Relaxed structures from a DFT study of these cases:
- tricarbonyl(trimethylenemethane)ruthenium adsorbed on a full inhibitor layer of tris(dimethylamino)(methyl)silane (bound by SiMe(NMe2)3 + H* → SiC5H15N2* + C2H7N; 0.7 per nm²) on methylated amorphous SiO2 (a model of SiOCH), with 2.8 Si-CH3 and 1.4 OH per nm²
- the reaction O-H* + Ru(tmm)(CO)3 → O-Ru(CO)3(tmm·H)* (Ru(tmm)(CO)3 = tricarbonyl(trimethylenemethane)ruthenium) at a full inhibitor layer of tris(dimethylamino)(methyl)silane (bound by SiMe(NMe2)3 + H* → SiC5H15N2* + C2H7N; 0.7 per nm²) on methylated amorphous SiO2 (a model of SiOCH), with 2.8 Si-CH3 and 1.4 OH per nm²
- the reaction Ru(tmm)(CO)3 → Ru(tmm)(CO)2* + CO (Ru(tmm)(CO)3 = tricarbonyl(trimethylenemethane)ruthenium) at a full inhibitor layer of tris(dimethylamino)(methyl)silane (bound by SiMe(NMe2)3 + H* → SiC5H15N2* + C2H7N; 0.7 per nm²) on methylated amorphous SiO2 (a model of SiOCH), with 2.8 Si-CH3 and 1.4 OH per nm²
- the reaction [C5H15N2Si]* + Ru(tmm)(CO)3 → [C5H15N2Si]Ru(tmm)(CO)2* + CO (Ru(tmm)(CO)3 = tricarbonyl(trimethylenemethane)ruthenium) at a full inhibitor layer of tris(dimethylamino)(methyl)silane (bound by SiMe(NMe2)3 + H* → SiC5H15N2* + C2H7N; 0.7 per nm²) on methylated amorphous SiO2 (a model of SiOCH), with 2.8 Si-CH3 and 1.4 OH per nm²

They can include metastable forms and reference structures, such as a clean host or a free molecule. Learned potentials proposed many of the starting structures, and made any amorphous part.

A slab (C16H40N2O59RuSi30), relaxed in r2SCAN+rVV10 with the first 34 atoms held:
148
Lattice="12.0481 0 0 -0.1842 12.0409 0 0 0 30" pbc="T T F"
H 6.495 8.504 6
H 1.397 2.37 6.221
H 5.891 4.253 6.189
H 11.44 11.547 6.235
O 0.269 11.591 6.618
O 0.771 2.226 6.933
O 8.161 3.645 7.092
H 10.633 4.226 7.212
Si 6.606 3.958 7.436
Si 6.571 8.685 7.449
Si 0.771 0.764 7.654
O 7.192 10.182 7.744
H 2.94 4.14 7.884
Si 9.444 3.98 8.027
O 5.941 2.668 8.148
O 7.549 7.546 8.092
O 5.076 8.57 8.086
O 2.237 0.405 8.21
O 6.488 5.182 8.481
O 9.145 0.083 8.704
O 11.695 0.874 8.784
O 9.067 5.368 8.81
O 3.884 10.753 8.875
O 9.703 2.679 8.951
Si 7.654 6.183 8.968
Si 7.948 10.878 9.001
Si 3.326 0.06 9.346
Si 10.2 1.178 9.301
Si 4.285 9.267 9.312
O 8.806 9.659 9.647
O 2.968 8.441 9.835
O 6.863 11.426 10.101
O 5.329 9.28 10.562
O 2.308 11.819 10.685
Si 3.016 4.298 9.33
O 3.011 5.893 9.465
O 4.472 1.164 9.662
Si 5.366 2.515 9.669
O 4.385 3.747 9.989
O 1.805 3.593 10.147
O 7.307 6.464 10.516
Si 2.849 7.022 10.578
O 6.535 2.625 10.806
O 10.326 1.09 10.903
Si 9.203 9.485 11.214
O 1.407 6.783 11.288
O 11.731 3.264 11.537
O 10.678 10.036 11.493
O 4.137 7.031 11.579
Si 1.303 3.313 11.664
O 9.022 7.971 11.716
Si 7.094 11.471 11.714
Si 10.464 2.343 11.919
O 9.037 3.164 11.855
Si 4.972 8.397 11.916
Si 7.579 2.417 12.033
Si 7.68 7.092 11.951
Si 2.005 0.293 12.133
O 7.934 0.85 12.063
O 8.173 10.352 12.097
O 1.969 1.926 12.213
O 0.315 11.834 12.345
O 6.412 7.962 12.517
O 1.703 4.568 12.64
O 5.863 11.27 12.743
Si 1.173 6.112 12.756
Si 11.422 10.619 12.803
O 3.982 9.245 12.87
O 8.019 5.966 13.031
O 0.252 9.365 13.322
O 2.742 11.611 13.255
O 10.746 1.837 13.411
O 11.721 6.1 13.379
O 7.07 2.767 13.532
O 1.942 7.183 13.724
H 9.224 3.885 13.757
O 10.388 11.263 13.891
Si 3.356 10.278 13.953
Si 1.138 8.474 14.344
Si 5.966 11.256 14.406
Si 10.315 0.729 14.507
O 9.168 4.28 14.637
Si 8.516 5.78 14.573
H 7.066 9.126 14.724
H 8.28 10.398 14.73
O 8.763 1.03 14.846
O 6.212 0.737 14.925
Si 7.364 1.88 14.909
O 2.275 9.489 14.883
O 4.534 10.71 14.947
Si 11.318 6.458 14.955
O 9.732 6.809 14.954
C 7.275 10.144 15.057
H 1.391 2.095 15.336
H 3.013 1.384 15.371
H 6.253 5.476 15.445
O 0.095 7.825 15.398
O 3.489 5.145 15.702
C 7.119 6.076 15.723
H 6.825 7.127 15.678
O 11.211 0.943 15.804
H 11.353 4.165 15.865
C 2.164 1.692 15.991
H 0.856 4.995 16.09
C 11.819 5.119 16.112
H 7.241 10.162 16.15
H 11.458 10.066 16.421
C 7.17 2.801 16.483
H 6.237 3.368 16.488
H 2.515 2.507 16.645
H 4.515 8.621 16.641
N 1.656 0.562 16.748
H 7.996 3.471 16.702
C 3.61 5.637 16.729
H 7.387 5.852 16.755
H 3.324 11.634 16.982
Si -0.005 0.372 17.11
H 11.541 5.389 17.134
H 2.121 8.39 17.191
H 7.103 2.059 17.282
C 11.382 10.636 17.348
C 2.487 11.994 17.589
C 4.747 8.4 17.675
H 10.347 10.558 17.692
H 5.776 8.55 17.98
H -0.043 10.143 18.097
H 2.079 11.141 18.133
C 2.406 8.175 18.211
H 3.077 0.663 18.328
H 9.61 0.563 18.435
Ru 3.862 6.478 18.434
N 11.583 1.286 18.485
H 9.735 2.324 18.519
H -0.032 3.359 18.648
H 1.368 2.275 18.701
C 3.714 8.543 18.654
C 10.188 1.383 18.865
C 5.487 5.579 18.878
H 1.6 8.143 18.935
C 0.327 2.381 19.003
O 6.471 5.073 19.175
C 2.704 5.363 19.467
H 10.072 1.34 19.955
C 4.056 8.096 19.969
H 0.295 2.401 20.099
O 1.995 4.756 20.128
H 5.069 8.241 20.323
H 3.285 8.073 20.728

A slab (C16H40N2O59RuSi30), relaxed in r2SCAN+rVV10 with the first 34 atoms held:
148
Lattice="12.0481 0 0 -0.1842 12.0409 0 0 0 30" pbc="T T F"
H 6.495 8.504 6
H 1.397 2.37 6.221
H 5.891 4.253 6.189
H 11.44 11.547 6.235
O 0.269 11.591 6.618
O 0.771 2.226 6.933
O 8.161 3.645 7.092
H 10.633 4.226 7.212
Si 6.606 3.958 7.436
Si 6.571 8.685 7.449
Si 0.771 0.764 7.654
O 7.192 10.182 7.744
H 2.94 4.14 7.884
Si 9.444 3.98 8.027
O 5.941 2.668 8.148
O 7.549 7.546 8.092
O 5.076 8.57 8.086
O 2.237 0.405 8.21
O 6.488 5.182 8.481
O 9.145 0.083 8.704
O 11.695 0.874 8.784
O 9.067 5.368 8.81
O 3.884 10.753 8.875
O 9.703 2.679 8.951
Si 7.654 6.183 8.968
Si 7.948 10.878 9.001
Si 3.326 0.06 9.346
Si 10.2 1.178 9.301
Si 4.285 9.267 9.312
O 8.806 9.659 9.647
O 2.968 8.441 9.835
O 6.863 11.426 10.101
O 5.329 9.28 10.562
O 2.308 11.819 10.685
Si 3.017 4.299 9.329
O 3.013 5.894 9.464
O 4.471 1.164 9.661
Si 5.365 2.514 9.668
O 4.386 3.747 9.989
O 1.805 3.597 10.146
O 7.31 6.462 10.518
Si 2.848 7.022 10.578
O 6.534 2.62 10.807
O 10.323 1.091 10.903
Si 9.202 9.485 11.214
O 1.404 6.786 11.284
O 11.728 3.267 11.529
O 10.674 10.045 11.49
O 4.134 7.029 11.58
Si 1.3 3.317 11.662
O 9.022 7.97 11.719
Si 7.094 11.469 11.713
O 9.032 3.165 11.85
Si 10.461 2.349 11.914
Si 4.97 8.396 11.915
Si 7.578 2.414 12.033
Si 7.68 7.09 11.953
Si 2.006 0.298 12.133
O 7.933 0.847 12.072
O 8.172 10.349 12.098
O 1.968 1.932 12.212
O 0.314 11.843 12.343
O 6.409 7.96 12.518
O 1.691 4.573 12.64
O 5.861 11.259 12.737
Si 1.164 6.118 12.752
Si 11.418 10.63 12.798
O 3.975 9.245 12.863
O 8.017 5.967 13.039
O 0.247 9.375 13.311
O 2.744 11.62 13.257
O 10.741 1.85 13.408
O 11.71 6.114 13.373
O 7.073 2.764 13.533
O 1.931 7.19 13.721
H 9.229 3.88 13.787
Si 3.355 10.281 13.947
O 10.383 11.275 13.888
Si 1.128 8.485 14.337
Si 5.972 11.239 14.4
Si 10.325 0.741 14.507
Si 8.51 5.783 14.583
O 9.155 4.28 14.662
H 7.089 9.113 14.7
H 8.288 10.398 14.738
O 6.231 0.718 14.917
O 8.783 1.059 14.882
Si 7.362 1.88 14.911
O 2.267 9.498 14.875
O 4.54 10.697 14.942
Si 11.314 6.47 14.952
O 9.727 6.812 14.96
C 7.282 10.128 15.049
O 3.583 5.126 15.363
O 0.081 7.844 15.392
H 6.263 5.452 15.474
H 6.79 7.125 15.65
H 3.095 1.561 15.685
C 7.112 6.085 15.731
O 11.258 0.945 15.78
H 1.52 2.362 15.806
H 11.416 4.159 15.801
H 0.875 5.047 16.098
C 11.833 5.123 16.091
H 7.236 10.132 16.141
C 2.262 1.785 16.363
H 6.113 3.296 16.434
C 3.616 5.55 16.426
C 7.089 2.806 16.47
H 7.849 3.544 16.701
H 7.383 5.902 16.771
H 4.599 8.528 16.764
N 1.678 0.555 16.869
H 11.775 10.023 16.855
H 3.283 11.489 16.896
H 2.175 8.332 17.02
Si -0.007 0.467 17.14
H 11.517 5.337 17.116
H 2.649 2.423 17.173
H 7.051 2.077 17.283
H 9.881 2.374 17.276
H 10.292 10.676 17.552
C 11.383 10.759 17.56
C 2.458 11.763 17.561
C 4.713 8.187 17.786
H 1.993 10.841 17.909
C 2.324 7.99 18.034
Ru 3.698 6.226 18.215
H 5.706 8.265 18.212
N 11.517 1.603 18.322
C 10.221 2.244 18.302
H 3.08 0.237 18.433
H 1.436 7.915 18.649
H 11.718 10.476 18.561
C 5.251 5.246 18.747
C 3.582 8.257 18.659
H 10.28 3.236 18.768
H 9.453 1.673 18.851
C 2.381 5.04 18.928
O 6.19 4.704 19.116
O 1.554 4.383 19.369
H 1.008 1.022 19.623
C 0.004 1.453 19.661
C 3.759 7.655 19.943
H 0.082 2.425 20.157
H 11.427 0.803 20.294
H 4.727 7.72 20.422
H 2.904 7.579 20.603

A slab (C16H40N2O59RuSi30), relaxed in r2SCAN+rVV10 with the first 34 atoms held:
148
Lattice="12.0481 0 0 -0.1842 12.0409 0 0 0 30" pbc="T T F"
H 6.495 8.504 6
H 1.397 2.37 6.221
H 5.891 4.253 6.189
H 11.44 11.547 6.235
O 0.269 11.591 6.618
O 0.771 2.226 6.933
O 8.161 3.645 7.092
H 10.633 4.226 7.212
Si 6.606 3.958 7.436
Si 6.571 8.685 7.449
Si 0.771 0.764 7.654
O 7.192 10.182 7.744
H 2.94 4.14 7.884
Si 9.444 3.98 8.027
O 5.941 2.668 8.148
O 7.549 7.546 8.092
O 5.076 8.57 8.086
O 2.237 0.405 8.21
O 6.488 5.182 8.481
O 9.145 0.083 8.704
O 11.695 0.874 8.784
O 9.067 5.368 8.81
O 3.884 10.753 8.875
O 9.703 2.679 8.951
Si 7.654 6.183 8.968
Si 7.948 10.878 9.001
Si 3.326 0.06 9.346
Si 10.2 1.178 9.301
Si 4.285 9.267 9.312
O 8.806 9.659 9.647
O 2.968 8.441 9.835
O 6.863 11.426 10.101
O 5.329 9.28 10.562
O 2.308 11.819 10.685
Si 3.016 4.303 9.33
O 3.012 5.898 9.467
O 4.473 1.164 9.662
Si 5.366 2.515 9.67
O 4.383 3.746 9.989
O 1.799 3.613 10.152
O 7.307 6.468 10.516
Si 2.847 7.024 10.583
O 6.535 2.626 10.812
O 10.327 1.09 10.904
Si 9.211 9.484 11.209
O 1.408 6.785 11.3
O 11.731 3.264 11.549
O 10.688 10.042 11.462
O 4.137 7.031 11.582
Si 1.303 3.324 11.669
O 9.026 7.971 11.719
Si 7.099 11.465 11.713
Si 10.468 2.337 11.929
O 9.041 3.157 11.865
Si 4.969 8.4 11.916
Si 7.581 2.414 12.037
Si 7.679 7.096 11.951
Si 2.016 0.304 12.133
O 7.932 0.846 12.068
O 8.186 10.353 12.095
O 1.981 1.938 12.203
O 0.325 11.85 12.345
O 6.411 7.968 12.517
O 1.694 4.575 12.656
O 5.872 11.247 12.742
Si 1.167 6.123 12.772
Si 11.43 10.624 12.772
O 3.966 9.249 12.856
O 8.008 5.964 13.03
O 0.273 9.371 13.268
O 2.765 11.637 13.255
O 10.755 1.828 13.421
O 11.717 6.112 13.403
O 7.079 2.758 13.542
O 1.932 7.198 13.739
H 9.249 3.895 13.781
Si 3.363 10.29 13.945
O 10.382 11.249 13.856
Si 1.132 8.504 14.33
Si 5.985 11.223 14.405
Si 10.327 0.701 14.504
Si 8.507 5.792 14.573
O 9.184 4.304 14.654
H 7.1 9.1 14.699
H 8.302 10.382 14.741
H 2.826 2.283 14.825
O 6.233 0.707 14.921
O 8.783 1.024 14.863
Si 7.374 1.86 14.91
O 9.704 6.85 14.937
O 2.259 9.527 14.872
O 4.552 10.68 14.943
Si 11.293 6.517 14.963
H 1.135 2.741 15.079
C 7.296 10.114 15.052
H 6.254 5.439 15.427
O 0.061 7.899 15.381
C 2.055 2.443 15.587
C 7.104 6.054 15.723
H 6.789 7.1 15.694
O 11.221 0.832 15.807
O 3.648 5.729 15.83
H 11.375 4.258 15.984
H 7.25 10.111 16.144
H 3.843 0.607 16.193
H 2.382 3.285 16.217
H 0.826 5.169 16.239
C 11.785 5.245 16.192
N 1.846 1.229 16.354
C 7.161 2.781 16.481
H 6.211 3.319 16.483
H 7.967 3.477 16.691
H 7.37 5.817 16.754
C 3.694 6.18 16.881
C 3.074 0.745 16.957
Si 0.298 0.895 16.998
H 3.116 9.247 17.063
H 11.441 5.557 17.182
H 0.504 10.489 17.171
H 7.116 2.041 17.285
H 2.729 11.825 17.447
H 9.779 1.897 17.614
H 1.171 7.816 17.642
H 3.478 1.448 17.706
C 0.131 11.276 17.832
N 11.816 2.2 17.979
C 3.481 9.096 18.07
H 11.16 11.008 18.123
H 10.184 3.5 18.237
C 10.428 2.431 18.309
H 4.325 9.708 18.367
H 1.718 2.694 18.557
Ru 3.71 6.934 18.64
C 1.596 7.696 18.631
H 0.741 11.271 18.738
H 0.533 3.98 18.8
C 0.688 2.894 18.853
C 5.601 6.992 18.888
O 6.729 7.083 19.066
C 2.583 8.629 19.079
H 10.181 2.108 19.331
H 0.961 7.221 19.369
C 3.421 5.302 19.589
H 0.576 2.598 19.907
O 3.244 4.35 20.201
C 3.194 8.308 20.332
H 4.025 8.91 20.676
H 2.591 7.844 21.102

A slab (C9H34N2O56Si30), relaxed in r2SCAN+rVV10 with the first 34 atoms held:
131
Lattice="12.0481 0 0 -0.1842 12.0409 0 0 0 27.5" pbc="T T F"
H 6.495 8.504 6
H 1.397 2.37 6.221
H 5.891 4.253 6.189
H 11.44 11.547 6.235
O 0.269 11.591 6.618
O 0.771 2.226 6.933
O 8.161 3.645 7.092
H 10.633 4.226 7.212
Si 6.606 3.958 7.436
Si 6.571 8.685 7.449
Si 0.771 0.764 7.654
O 7.192 10.182 7.743
H 2.94 4.14 7.884
Si 9.444 3.98 8.027
O 5.941 2.668 8.148
O 7.549 7.546 8.092
O 5.076 8.57 8.086
O 2.237 0.405 8.21
O 6.488 5.182 8.481
O 9.145 0.083 8.704
O 11.695 0.874 8.784
O 9.067 5.368 8.81
O 3.884 10.753 8.875
O 9.703 2.679 8.951
Si 7.654 6.183 8.968
Si 7.948 10.878 9
Si 3.326 0.06 9.347
Si 10.2 1.178 9.301
Si 4.285 9.267 9.312
O 8.806 9.659 9.647
O 2.968 8.441 9.835
O 6.863 11.426 10.101
O 5.329 9.28 10.562
O 2.308 11.819 10.685
Si 3.017 4.3 9.329
O 3.019 5.895 9.468
O 4.474 1.163 9.662
Si 5.367 2.514 9.67
O 4.383 3.744 9.991
O 1.8 3.605 10.146
O 7.303 6.465 10.515
Si 2.849 7.024 10.58
O 6.535 2.628 10.812
O 10.324 1.087 10.903
Si 9.199 9.483 11.215
O 1.406 6.787 11.286
O 11.727 3.262 11.537
O 10.675 10.033 11.488
O 4.132 7.036 11.587
Si 1.298 3.316 11.661
O 9.017 7.969 11.721
Si 7.092 11.47 11.715
Si 10.467 2.334 11.925
O 9.041 3.158 11.869
Si 4.967 8.404 11.92
Si 7.579 2.413 12.037
Si 7.671 7.092 11.951
Si 2.003 0.296 12.131
O 7.937 0.849 12.059
O 8.17 10.35 12.099
O 1.97 1.93 12.203
O 0.312 11.84 12.332
O 6.407 7.966 12.518
O 1.687 4.57 12.645
O 5.862 11.279 12.745
Si 1.156 6.117 12.75
Si 11.435 10.612 12.79
O 3.98 9.255 12.871
O 7.995 5.96 13.031
O 0.284 9.362 13.282
O 2.733 11.618 13.259
O 10.763 1.822 13.413
O 11.695 6.12 13.352
O 7.074 2.756 13.541
H 9.227 3.891 13.742
O 1.93 7.168 13.736
O 10.412 11.243 13.897
Si 3.351 10.284 13.959
Si 1.136 8.477 14.34
Si 5.962 11.254 14.411
Si 10.332 0.708 14.507
O 9.169 4.28 14.625
Si 8.498 5.771 14.571
H 7.057 9.12 14.695
H 8.272 10.391 14.726
O 8.777 1.002 14.828
O 6.223 0.733 14.94
Si 7.386 1.863 14.91
Si 11.294 6.484 14.928
O 9.703 6.813 14.946
O 2.269 9.49 14.882
H 2.857 1.772 15.002
H 1.154 2.263 15.021
C 7.267 10.131 15.048
O 4.526 10.724 14.951
H 6.229 5.461 15.434
O 0.057 7.854 15.37
C 2.017 2.048 15.651
C 7.1 6.047 15.729
H 6.818 7.102 15.706
O 11.209 0.921 15.818
H 11.393 4.183 15.817
H 0.863 5.067 16.071
C 11.821 5.15 16.078
H 7.231 10.129 16.14
H 2.299 2.979 16.169
C 7.257 2.765 16.502
N 1.721 0.978 16.579
H 6.351 3.369 16.551
H 8.119 3.394 16.705
H 3.72 0.368 16.81
H 7.359 5.796 16.758
H 0.689 10.193 16.759
H 10.99 10.252 16.935
Si 0.158 0.473 17.053
H 11.521 5.399 17.099
H 7.185 2.004 17.284
C -0.122 10.676 17.305
C 2.851 0.637 17.422
H 3.143 1.472 18.078
H 2.427 11.824 18.059
H 0.857 2.939 18.181
H -0.019 10.397 18.355
N 11.725 1.241 18.511
H 11.195 3.298 18.481
C -0.019 2.635 18.757
H 9.651 1.36 18.959
H 10.177 11.78 19.052
C 10.555 0.796 19.24
H 0.196 2.8 19.82
H 10.699 0.925 20.319

A slab (C16H40N2O59RuSi30), relaxed in r2SCAN+rVV10 with the first 34 atoms held:
148
Lattice="12.0481 0 0 -0.1842 12.0409 0 0 0 30" pbc="T T F"
H 6.495 8.504 6
H 1.397 2.37 6.221
H 5.891 4.253 6.189
H 11.44 11.547 6.235
O 0.269 11.591 6.618
O 0.771 2.226 6.933
O 8.161 3.645 7.092
H 10.633 4.226 7.212
Si 6.606 3.958 7.436
Si 6.571 8.685 7.449
Si 0.771 0.764 7.654
O 7.192 10.182 7.744
H 2.94 4.14 7.884
Si 9.444 3.98 8.027
O 5.941 2.668 8.148
O 7.549 7.546 8.092
O 5.076 8.57 8.086
O 2.237 0.405 8.21
O 6.488 5.182 8.481
O 9.145 0.083 8.704
O 11.695 0.874 8.784
O 9.067 5.368 8.81
O 3.884 10.753 8.875
O 9.703 2.679 8.951
Si 7.654 6.183 8.968
Si 7.948 10.878 9.001
Si 3.326 0.06 9.346
Si 10.2 1.178 9.301
Si 4.285 9.267 9.312
O 8.806 9.659 9.647
O 2.968 8.441 9.835
O 6.863 11.426 10.101
O 5.329 9.28 10.562
O 2.308 11.819 10.685
Si 3.017 4.287 9.319
O 3.053 5.883 9.449
O 4.477 1.159 9.666
Si 5.364 2.516 9.663
O 4.371 3.734 9.994
O 1.794 3.563 10.105
O 7.319 6.39 10.548
Si 2.869 7.015 10.552
O 6.536 2.677 10.78
O 10.356 1.102 10.903
O 1.408 6.765 11.211
Si 9.181 9.465 11.208
O 10.674 9.967 11.486
Si 1.321 3.289 11.631
O 11.752 3.279 11.565
O 4.119 7.046 11.596
O 9.065 3.203 11.742
O 8.988 7.946 11.67
Si 7.106 11.5 11.73
Si 10.462 2.374 11.908
Si 4.966 8.411 11.923
O 7.93 0.902 11.984
Si 7.62 2.481 11.967
Si 7.673 7.047 11.986
Si 1.956 0.266 12.116
O 8.183 10.369 12.099
O 1.942 1.896 12.205
O 0.274 11.781 12.3
O 6.4 7.953 12.51
O 1.809 4.544 12.569
Si 1.213 6.064 12.657
O 3.988 9.31 12.846
Si 11.408 10.56 12.789
O 5.939 11.321 12.855
O 11.755 5.975 13.238
O 8.044 6.056 13.203
O 2.638 11.575 13.26
O 10.702 1.836 13.408
O 0.19 9.297 13.368
O 7.152 2.857 13.473
O 1.942 7.129 13.662
O 10.389 11.218 13.877
Si 3.287 10.263 13.955
H 9.921 8.366 14.08
H 8.271 8.947 14.143
Si 1.093 8.364 14.339
Si 10.228 0.675 14.429
Si 5.845 11.443 14.513
O 8.637 0.861 14.625
C 8.988 8.306 14.643
Si 8.517 6.52 14.732
Si 7.403 1.929 14.808
O 6.086 0.975 14.928
Si 11.521 6.061 14.875
O 2.227 9.404 14.865
O 4.626 7.844 15.045
O 4.394 10.856 14.953
O 9.956 5.799 15.11
H 1.248 1.693 15.158
O 0.054 7.572 15.327
H 8.046 10.656 15.424
H 2.856 1.018 15.463
H 0.03 3.783 15.566
H 1.484 4.792 15.556
H 9.189 8.716 15.633
H 6.77 9.44 15.609
C 6.99 10.506 15.609
O 10.98 0.919 15.823
C 0.419 4.778 15.797
O 7.491 6.069 15.849
C 1.947 1.397 15.94
C 5.118 7.274 15.895
O 4.634 3.68 16.092
H 7.664 3.986 16.16
C 7.768 2.911 16.318
H 11.307 9.926 16.361
H 2.229 2.301 16.503
C 5.17 4.597 16.502
H 8.806 2.719 16.603
H 6.754 10.892 16.608
N 1.361 0.379 16.794
H 0.317 4.938 16.873
Si 11.737 0.217 17.107
H 7.13 2.599 17.147
Ru 5.949 6.205 17.221
C 11.001 10.489 17.245
H 2.989 11.455 17.236
H 9.911 10.423 17.304
H 9.41 7.283 17.481
H 9.36 5.518 17.631
C 2.127 11.889 17.753
H 7.517 8.582 18.044
C 9.154 6.457 18.141
H 11.414 9.986 18.122
H 0.71 2.516 18.266
H 2.683 0.625 18.44
C 4.52 6.388 18.398
H 1.666 11.106 18.359
H 11.116 3.146 18.486
C 7.019 7.741 18.514
N 11.312 1.029 18.563
C 7.745 6.534 18.635
C 11.823 2.363 18.806
H 9.264 1.463 18.948
H 7.651 4.418 18.93
C 7.098 5.346 19.022
H 9.797 6.52 19.026
O 3.633 6.514 19.112
H 9.548 11.801 19.109
H 6.262 8.005 19.243
C 10.071 0.783 19.268
H 6.327 5.354 19.782
H -0.03 2.513 19.876
H 10.209 0.926 20.347

A slab (C16H40N2O59RuSi30), relaxed in r2SCAN+rVV10 with the first 34 atoms held:
148
Lattice="12.0481 0 0 -0.1842 12.0409 0 0 0 30" pbc="T T F"
H 6.495 8.504 6
H 1.397 2.37 6.221
H 5.891 4.253 6.189
H 11.44 11.547 6.235
O 0.269 11.591 6.618
O 0.771 2.226 6.933
O 8.161 3.645 7.092
H 10.633 4.226 7.212
Si 6.606 3.958 7.436
Si 6.571 8.685 7.449
Si 0.771 0.764 7.654
O 7.192 10.182 7.744
H 2.94 4.14 7.884
Si 9.444 3.98 8.027
O 5.941 2.668 8.148
O 7.549 7.546 8.092
O 5.076 8.57 8.086
O 2.237 0.405 8.21
O 6.488 5.182 8.481
O 9.145 0.083 8.704
O 11.695 0.874 8.784
O 9.067 5.368 8.81
O 3.884 10.753 8.875
O 9.703 2.679 8.951
Si 7.654 6.183 8.968
Si 7.948 10.878 9.001
Si 3.326 0.06 9.346
Si 10.2 1.178 9.301
Si 4.285 9.267 9.312
O 8.806 9.659 9.647
O 2.968 8.441 9.835
O 6.863 11.426 10.101
O 5.329 9.28 10.562
O 2.308 11.819 10.685
Si 3.016 4.287 9.319
O 3.052 5.883 9.45
O 4.477 1.159 9.666
Si 5.364 2.516 9.663
O 4.37 3.733 9.994
O 1.794 3.562 10.105
O 7.32 6.39 10.549
Si 2.869 7.015 10.552
O 6.536 2.677 10.779
O 10.357 1.102 10.903
O 1.408 6.766 11.212
Si 9.181 9.465 11.209
O 10.673 9.968 11.487
Si 1.321 3.289 11.632
O 11.752 3.279 11.566
O 4.119 7.046 11.596
O 9.065 3.204 11.742
O 8.989 7.946 11.67
Si 7.105 11.5 11.73
Si 10.462 2.374 11.908
Si 4.966 8.411 11.923
O 7.932 0.902 11.982
Si 7.62 2.48 11.966
Si 7.673 7.047 11.986
Si 1.956 0.266 12.116
O 8.182 10.368 12.1
O 1.942 1.896 12.206
O 0.274 11.781 12.3
O 6.4 7.952 12.51
O 1.81 4.544 12.568
Si 1.214 6.064 12.657
O 3.99 9.31 12.847
Si 11.408 10.56 12.79
O 5.939 11.324 12.855
O 11.756 5.975 13.239
O 8.045 6.057 13.204
O 2.639 11.575 13.259
O 10.701 1.835 13.408
O 0.191 9.297 13.367
O 7.151 2.855 13.472
O 1.943 7.129 13.662
O 10.391 11.217 13.879
Si 3.287 10.263 13.955
H 9.925 8.365 14.082
H 8.276 8.947 14.141
Si 1.094 8.364 14.339
Si 10.227 0.675 14.429
Si 5.845 11.444 14.513
O 8.636 0.859 14.623
C 8.991 8.306 14.643
Si 8.52 6.52 14.733
Si 7.403 1.929 14.807
O 6.087 0.975 14.931
Si 11.523 6.061 14.876
O 2.228 9.405 14.865
O 4.626 7.839 15.047
O 4.394 10.857 14.953
O 9.958 5.798 15.111
H 1.254 1.69 15.182
O 0.055 7.573 15.327
H 8.044 10.656 15.428
H 2.851 0.988 15.48
H 0.035 3.784 15.566
H 1.488 4.795 15.555
H 9.19 8.717 15.634
H 6.771 9.436 15.597
C 6.988 10.502 15.607
O 10.977 0.922 15.824
C 0.423 4.779 15.796
O 7.494 6.069 15.85
C 5.122 7.276 15.898
C 1.949 1.377 15.961
O 4.635 3.679 16.122
H 7.66 3.987 16.158
C 7.773 2.913 16.314
H 11.282 9.924 16.391
H 2.246 2.272 16.531
C 5.172 4.6 16.521
H 8.815 2.728 16.59
H 6.746 10.879 16.607
N 1.349 0.361 16.807
H 0.321 4.939 16.873
Si 11.722 0.222 17.115
H 7.144 2.596 17.149
Ru 5.956 6.211 17.226
H 2.96 11.403 17.239
H 9.878 10.443 17.31
C 10.969 10.499 17.264
H 9.426 7.279 17.48
H 9.366 5.514 17.631
C 2.106 11.848 17.761
H 7.535 8.586 18.033
C 9.165 6.455 18.14
H 11.365 10.004 18.153
H 0.748 2.491 18.299
C 4.532 6.398 18.408
H 1.632 11.069 18.362
H 2.677 0.573 18.453
H 11.167 3.171 18.466
C 7.035 7.75 18.508
N 11.299 1.049 18.563
C 7.758 6.541 18.635
C 11.841 2.37 18.812
H 9.265 1.559 18.92
H 7.656 4.427 18.941
C 7.107 5.357 19.03
H 9.809 6.515 19.025
O 3.644 6.535 19.12
H 9.475 11.878 19.062
C 10.037 0.843 19.243
H 6.281 8.021 19.238
H 6.338 5.372 19.792
H -0.039 2.522 19.886
H 10.161 0.963 20.327
